Relaxed structures from a DFT study of the reaction SiCl2(g) + H* → SiHCl2* (insertion in a surface bond) at a surface Si atom on H-covered Si(001)-2×1, strained by +3.0% in its plane

They can include metastable forms and reference structures, such as a clean host or a free molecule. Learned potentials proposed many of the starting structures, and made any amorphous part.

A slab (Cl2H48Si113), relaxed in r2SCAN+rVV10 with the first 64 atoms held:
163
Lattice="15.836 0 0 0 15.836 0 0 0 25" pbc="T T F"
H 1.98 0.826 6
H 5.939 0.826 6
H 9.898 0.826 6
H 13.857 0.826 6
H 1.98 3.134 6
H 5.939 3.134 6
H 9.898 3.134 6
H 13.857 3.134 6
H 1.98 4.785 6
H 5.939 4.785 6
H 9.898 4.785 6
H 13.857 4.785 6
H 1.98 7.093 6
H 5.939 7.093 6
H 9.898 7.093 6
H 13.857 7.093 6
H 1.98 8.743 6
H 5.939 8.743 6
H 9.898 8.743 6
H 13.857 8.743 6
H 1.98 11.052 6
H 5.939 11.052 6
H 9.898 11.052 6
H 13.857 11.052 6
H 1.98 12.703 6
H 5.939 12.703 6
H 9.898 12.703 6
H 13.857 12.703 6
H 1.98 15.011 6
H 5.939 15.011 6
H 9.898 15.011 6
H 13.857 15.011 6
Si 1.98 1.98 6.942
Si 5.939 1.98 6.942
Si 9.898 1.98 6.942
Si 13.857 1.98 6.942
Si 1.98 5.939 6.942
Si 5.939 5.939 6.942
Si 9.898 5.939 6.942
Si 13.857 5.939 6.942
Si 1.98 9.898 6.942
Si 5.939 9.898 6.942
Si 9.898 9.898 6.942
Si 13.857 9.898 6.942
Si 1.98 13.857 6.942
Si 5.939 13.857 6.942
Si 9.898 13.857 6.942
Si 13.857 13.857 6.942
Si 0 1.98 8.273
Si 3.959 1.98 8.273
Si 7.918 1.98 8.273
Si 11.877 1.98 8.273
Si 0 5.939 8.273
Si 3.959 5.939 8.273
Si 7.918 5.939 8.273
Si 11.877 5.939 8.273
Si 0 9.898 8.273
Si 3.959 9.898 8.273
Si 7.918 9.898 8.273
Si 11.877 9.898 8.273
Si 0 13.857 8.273
Si 3.959 13.857 8.273
Si 7.918 13.857 8.273
Si 11.877 13.857 8.273
Si 3.993 0 9.601
Si 7.884 0 9.601
Si 11.909 0 9.6
Si 15.804 0 9.6
Si 3.993 3.959 9.6
Si 7.884 3.959 9.6
Si 11.91 3.958 9.599
Si 15.803 3.958 9.599
Si 3.993 7.918 9.604
Si 7.884 7.918 9.603
Si 11.909 7.918 9.601
Si 15.804 7.918 9.6
Si 3.993 11.877 9.6
Si 7.884 11.877 9.6
Si 11.91 11.878 9.599
Si 15.803 11.878 9.599
Si 1.98 0 10.835
Si 9.897 0 10.835
Si 1.979 3.957 10.833
Si 9.898 3.957 10.833
Si 1.979 7.918 10.837
Si 9.898 7.918 10.837
Si 1.979 11.879 10.833
Si 9.898 11.879 10.833
Si 5.938 0 11.024
Si 13.856 0 11.019
Si 5.939 3.959 11.022
Si 13.856 3.956 11.018
Si 5.939 7.918 11.03
Si 13.857 7.918 11.02
Si 5.939 11.877 11.022
Si 13.857 11.88 11.018
Si 1.979 1.979 12.113
Si 9.898 1.979 12.113
Si 1.974 5.934 12.112
Si 9.903 5.935 12.112
Si 1.974 9.901 12.111
Si 9.903 9.901 12.112
Si 1.979 13.857 12.113
Si 9.898 13.857 12.113
Si 5.938 1.981 12.403
Si 13.856 1.978 12.397
Si 5.939 5.936 12.406
Si 13.856 5.935 12.394
Si 5.939 9.9 12.406
Si 13.856 9.901 12.394
Si 5.938 13.855 12.403
Si 13.856 13.858 12.397
Si 0.128 1.978 13.593
Si 3.827 1.98 13.597
Si 8.05 1.98 13.598
Si 11.749 1.978 13.594
Si 0.124 5.932 13.592
Si 3.827 5.919 13.592
Si 8.05 5.92 13.593
Si 11.752 5.932 13.592
Si 0.124 9.904 13.592
Si 3.827 9.916 13.592
Si 8.05 9.916 13.593
Si 11.752 9.904 13.592
Si 0.128 13.858 13.593
Si 3.827 13.856 13.597
Si 8.05 13.856 13.598
Si 11.749 13.858 13.593
Si 3.19 7.918 14.725
Si 8.687 7.918 14.728
Si 0.767 0 14.77
Si 3.189 0 14.772
Si 8.688 0 14.772
Si 11.11 0 14.77
Si 0.762 3.956 14.772
Si 3.183 3.953 14.782
Si 8.694 3.953 14.782
Si 11.115 3.955 14.772
Si 0.75 7.918 14.76
Si 11.127 7.918 14.76
Si 0.762 11.88 14.772
Si 3.183 11.883 14.782
Si 8.694 11.883 14.782
Si 11.115 11.88 14.772
Si 5.931 7.918 15.781
H 0.272 0 16.179
H 3.68 0 16.182
H 8.196 0 16.182
H 11.604 0 16.179
H 0.263 3.957 16.18
H 3.673 3.953 16.191
H 8.205 3.952 16.191
H 11.614 3.957 16.179
H 0.28 7.918 16.177
H 3.608 7.918 16.175
H 8.273 7.918 16.178
H 11.598 7.918 16.177
H 0.263 11.879 16.179
H 3.673 11.883 16.191
H 8.204 11.883 16.191
H 11.614 11.879 16.18
Cl 5.934 6.265 17.078
Cl 5.934 9.565 17.084

A slab (Cl2H48Si113), relaxed in r2SCAN+rVV10 with the first 64 atoms held:
163
Lattice="15.836 0 0 0 15.836 0 0 0 25" pbc="T T F"
H 1.98 0.826 6
H 5.939 0.826 6
H 9.898 0.826 6
H 13.857 0.826 6
H 1.98 3.134 6
H 5.939 3.134 6
H 9.898 3.134 6
H 13.857 3.134 6
H 1.98 4.785 6
H 5.939 4.785 6
H 9.898 4.785 6
H 13.857 4.785 6
H 1.98 7.093 6
H 5.939 7.093 6
H 9.898 7.093 6
H 13.857 7.093 6
H 1.98 8.743 6
H 5.939 8.743 6
H 9.898 8.743 6
H 13.857 8.743 6
H 1.98 11.052 6
H 5.939 11.052 6
H 9.898 11.052 6
H 13.857 11.052 6
H 1.98 12.703 6
H 5.939 12.703 6
H 9.898 12.703 6
H 13.857 12.703 6
H 1.98 15.011 6
H 5.939 15.011 6
H 9.898 15.011 6
H 13.857 15.011 6
Si 1.98 1.98 6.942
Si 5.939 1.98 6.942
Si 9.898 1.98 6.942
Si 13.857 1.98 6.942
Si 1.98 5.939 6.942
Si 5.939 5.939 6.942
Si 9.898 5.939 6.942
Si 13.857 5.939 6.942
Si 1.98 9.898 6.942
Si 5.939 9.898 6.942
Si 9.898 9.898 6.942
Si 13.857 9.898 6.942
Si 1.98 13.857 6.942
Si 5.939 13.857 6.942
Si 9.898 13.857 6.942
Si 13.857 13.857 6.942
Si 0 1.98 8.273
Si 3.959 1.98 8.273
Si 7.918 1.98 8.273
Si 11.877 1.98 8.273
Si 0 5.939 8.273
Si 3.959 5.939 8.273
Si 7.918 5.939 8.273
Si 11.877 5.939 8.273
Si 0 9.898 8.273
Si 3.959 9.898 8.273
Si 7.918 9.898 8.273
Si 11.877 9.898 8.273
Si 0 13.857 8.273
Si 3.959 13.857 8.273
Si 7.918 13.857 8.273
Si 11.877 13.857 8.273
Si 3.993 0 9.601
Si 7.884 0 9.601
Si 11.911 0 9.599
Si 15.806 0 9.599
Si 3.992 3.959 9.601
Si 7.881 3.96 9.602
Si 11.909 3.959 9.599
Si 15.806 3.958 9.598
Si 3.992 7.918 9.603
Si 7.882 7.918 9.603
Si 11.91 7.918 9.6
Si 15.807 7.918 9.599
Si 3.992 11.877 9.601
Si 7.881 11.876 9.602
Si 11.909 11.877 9.599
Si 15.806 11.878 9.598
Si 1.981 0 10.836
Si 9.898 0 10.832
Si 1.98 3.96 10.836
Si 9.895 3.958 10.834
Si 1.981 7.918 10.839
Si 9.897 7.918 10.835
Si 1.98 11.876 10.836
Si 9.895 11.878 10.834
Si 5.939 0 11.026
Si 13.859 0 11.017
Si 5.935 3.962 11.027
Si 13.858 3.954 11.012
Si 5.937 7.918 11.03
Si 13.858 7.918 11.015
Si 5.935 11.874 11.027
Si 13.858 11.882 11.012
Si 1.981 1.98 12.113
Si 9.899 1.978 12.112
Si 1.982 5.937 12.116
Si 9.899 5.939 12.115
Si 1.982 9.899 12.116
Si 9.898 9.897 12.115
Si 1.981 13.856 12.113
Si 9.899 13.858 12.112
Si 5.937 1.981 12.405
Si 13.861 1.977 12.394
Si 5.924 5.941 12.413
Si 13.863 5.931 12.383
Si 5.924 9.895 12.413
Si 13.863 9.905 12.383
Si 5.937 13.855 12.405
Si 13.861 13.859 12.394
Si 0.13 1.979 13.593
Si 3.826 1.982 13.601
Si 8.051 1.978 13.596
Si 11.754 1.976 13.588
Si 0.122 5.933 13.584
Si 3.818 5.944 13.619
Si 8.038 5.914 13.602
Si 11.764 5.926 13.579
Si 0.122 9.903 13.584
Si 3.818 9.892 13.619
Si 8.038 9.922 13.603
Si 11.764 9.91 13.58
Si 0.13 13.857 13.593
Si 3.826 13.854 13.601
Si 8.051 13.858 13.596
Si 11.754 13.86 13.588
Si 8.751 7.918 14.665
Si 11.16 7.918 14.742
Si 0.767 0 14.769
Si 3.189 0 14.773
Si 8.692 0 14.772
Si 11.114 0 14.768
Si 8.705 3.947 14.783
Si 0.762 3.959 14.769
Si 3.183 3.958 14.781
Si 11.124 3.954 14.766
Si 0.735 7.918 14.75
Si 3.147 7.918 14.785
Si 0.761 11.877 14.769
Si 3.183 11.878 14.781
Si 8.705 11.889 14.783
Si 11.124 11.882 14.766
H 0.271 0 16.178
H 3.678 0 16.184
H 8.202 0 16.182
H 11.61 0 16.177
H 3.666 3.949 16.194
H 8.228 3.94 16.195
H 0.26 3.959 16.176
H 11.622 3.96 16.174
H 0.232 7.918 16.157
H 3.555 7.918 16.214
H 8.355 7.917 16.194
H 11.589 7.918 16.173
H 0.26 11.876 16.176
H 3.666 11.888 16.194
H 8.228 11.895 16.195
H 11.623 11.877 16.174
Cl 6.038 6.274 16.643
Cl 6.038 9.561 16.643
Si 7.086 7.918 17.488

A slab (Cl2H48Si113), relaxed in r2SCAN+rVV10 with the first 64 atoms held:
163
Lattice="15.836 0 0 0 15.836 0 0 0 25" pbc="T T F"
H 1.98 0.826 6
H 5.939 0.826 6
H 9.898 0.826 6
H 13.857 0.826 6
H 1.98 3.134 6
H 5.939 3.134 6
H 9.898 3.134 6
H 13.857 3.134 6
H 1.98 4.785 6
H 5.939 4.785 6
H 9.898 4.785 6
H 13.857 4.785 6
H 1.98 7.093 6
H 5.939 7.093 6
H 9.898 7.093 6
H 13.857 7.093 6
H 1.98 8.743 6
H 5.939 8.743 6
H 9.898 8.743 6
H 13.857 8.743 6
H 1.98 11.052 6
H 5.939 11.052 6
H 9.898 11.052 6
H 13.857 11.052 6
H 1.98 12.703 6
H 5.939 12.703 6
H 9.898 12.703 6
H 13.857 12.703 6
H 1.98 15.011 6
H 5.939 15.011 6
H 9.898 15.011 6
H 13.857 15.011 6
Si 1.98 1.98 6.942
Si 5.939 1.98 6.942
Si 9.898 1.98 6.942
Si 13.857 1.98 6.942
Si 1.98 5.939 6.942
Si 5.939 5.939 6.942
Si 9.898 5.939 6.942
Si 13.857 5.939 6.942
Si 1.98 9.898 6.942
Si 5.939 9.898 6.942
Si 9.898 9.898 6.942
Si 13.857 9.898 6.942
Si 1.98 13.857 6.942
Si 5.939 13.857 6.942
Si 9.898 13.857 6.942
Si 13.857 13.857 6.942
Si 0 1.98 8.273
Si 3.959 1.98 8.273
Si 7.918 1.98 8.273
Si 11.877 1.98 8.273
Si 0 5.939 8.273
Si 3.959 5.939 8.273
Si 7.918 5.939 8.273
Si 11.877 5.939 8.273
Si 0 9.898 8.273
Si 3.959 9.898 8.273
Si 7.918 9.898 8.273
Si 11.877 9.898 8.273
Si 0 13.857 8.273
Si 3.959 13.857 8.273
Si 7.918 13.857 8.273
Si 11.877 13.857 8.273
Si 3.991 -0.001 9.6
Si 7.885 0 9.6
Si 11.913 -0.001 9.598
Si 15.804 0 9.6
Si 3.991 3.96 9.601
Si 7.884 3.96 9.603
Si 11.909 3.961 9.603
Si 15.804 3.96 9.602
Si 3.991 7.917 9.602
Si 7.884 7.917 9.602
Si 11.91 7.916 9.602
Si 15.804 7.917 9.601
Si 3.989 11.878 9.598
Si 7.883 11.877 9.599
Si 11.913 11.878 9.597
Si 15.804 11.877 9.599
Si 1.98 0.001 10.835
Si 1.98 3.961 10.838
Si 9.896 3.961 10.839
Si 1.98 7.916 10.838
Si 9.897 7.912 10.838
Si 1.979 11.878 10.835
Si 9.899 11.882 10.827
Si 9.901 15.834 10.828
Si 5.937 0 11.02
Si 13.858 0 11.02
Si 5.936 3.96 11.025
Si 13.857 3.958 11.021
Si 5.938 7.913 11.024
Si 13.856 7.916 11.022
Si 5.934 11.88 11.017
Si 13.858 11.879 11.018
Si 1.981 1.98 12.114
Si 9.903 1.975 12.105
Si 1.983 5.939 12.121
Si 9.894 5.938 12.132
Si 1.978 9.898 12.112
Si 9.907 9.9 12.1
Si 1.979 13.858 12.112
Si 9.899 13.857 12.111
Si 5.936 1.978 12.398
Si 13.858 1.978 12.399
Si 5.929 5.936 12.413
Si 13.858 5.936 12.402
Si 5.924 9.899 12.39
Si 13.861 9.9 12.394
Si 5.936 13.857 12.399
Si 13.858 13.857 12.398
Si 0.131 1.98 13.595
Si 3.829 1.982 13.599
Si 8.052 1.973 13.576
Si 11.75 1.978 13.592
Si 0.129 5.938 13.597
Si 3.826 5.941 13.616
Si 8.031 5.907 13.623
Si 11.752 5.928 13.607
Si 0.129 9.9 13.593
Si 3.823 9.898 13.599
Si 8.04 9.923 13.563
Si 11.754 9.904 13.588
Si 0.13 13.858 13.595
Si 3.828 13.858 13.597
Si 8.048 13.858 13.592
Si 11.749 13.858 13.593
Si 8.721 7.931 14.668
Si 0.768 0.001 14.771
Si 3.19 0.001 14.772
Si 8.687 0.002 14.765
Si 11.109 0 14.768
Si 8.692 3.924 14.787
Si 11.111 3.948 14.783
Si 0.767 3.958 14.773
Si 3.189 3.957 14.783
Si 0.761 7.921 14.768
Si 3.181 7.923 14.783
Si 11.134 7.924 14.769
Si 0.766 11.878 14.77
Si 3.188 11.879 14.772
Si 8.692 11.88 14.767
Si 11.113 11.879 14.768
H 8.196 8.074 16.145
H 0.274 0 16.18
H 3.682 -0.001 16.182
H 8.191 0.006 16.173
H 11.601 -0.001 16.178
H 8.189 3.849 16.182
H 3.674 3.948 16.194
H 11.612 3.94 16.188
H 0.268 3.956 16.181
H 0.264 7.924 16.177
H 3.651 7.944 16.197
H 11.573 7.942 16.194
H 0.272 11.877 16.179
H 3.681 11.878 16.182
H 8.191 11.861 16.174
H 11.603 11.874 16.179
Cl 6.178 6.093 16.762
Si 7.61 7.352 17.706
Cl 9.282 6.063 17.854
